Relaxed crystal structures

FeGaS3 (Cm), relaxed in r2SCAN+rVV10:
{"group": "Cm", "cell": {"a": 6.379, "b": 10.966, "c": 6.075, "beta": 89.66}, "sites": [["Ga", "4b", 0.333, 0.3399, 0], ["Fe", "4b", 0.1734, 0.1622, 0.5031], ["S", "2a", 0.3238, 0, 0.3815], ["S", "4b", 0.3386, 0.3322, 0.3818], ["S", "2a", 0.6607, 0, 0.8762], ["S", "4b", 0.1772, 0.162, 0.8842]]}

FeGaS3 (Cmc21), relaxed in r2SCAN+rVV10:
{"group": "Cmc2_1", "cell": {"a": 3.646, "b": 19.062, "c": 6.009}, "sites": [["Fe", "4a", 0, 0.0497, 0], ["Ga", "4a", 0, 0.7162, -0.0058], ["S", "4a", 0, 0.0544, 0.358], ["S", "4a", 0, 0.7175, 0.3818], ["S", "4a", 0, 0.3918, 0.3538]]}

Fe2Ga2S5 (P-3m1), relaxed in r2SCAN+rVV10:
{"group": "P-3m1", "cell": {"a": 3.625, "c": 14.945}, "sites": [["S", "1a", 0, 0, 0], ["Fe", "2d", "1/3", "2/3", 0.0948], ["S", "2d", "1/3", "2/3", 0.822], ["Ga", "2d", "1/3", "2/3", 0.6747], ["S", "2d", "1/3", "2/3", 0.3935]]}

CoGaS3 (Cmc21), relaxed in r2SCAN+rVV10:
{"group": "Cmc2_1", "cell": {"a": 3.611, "b": 18.989, "c": 5.986}, "sites": [["Co", "4a", 0, 0.0492, 0], ["Ga", "4a", 0, 0.7155, -0.021], ["S", "4a", 0, 0.0517, 0.3487], ["S", "4a", 0, 0.7171, 0.3693], ["S", "4a", 0, 0.3948, 0.3563]]}
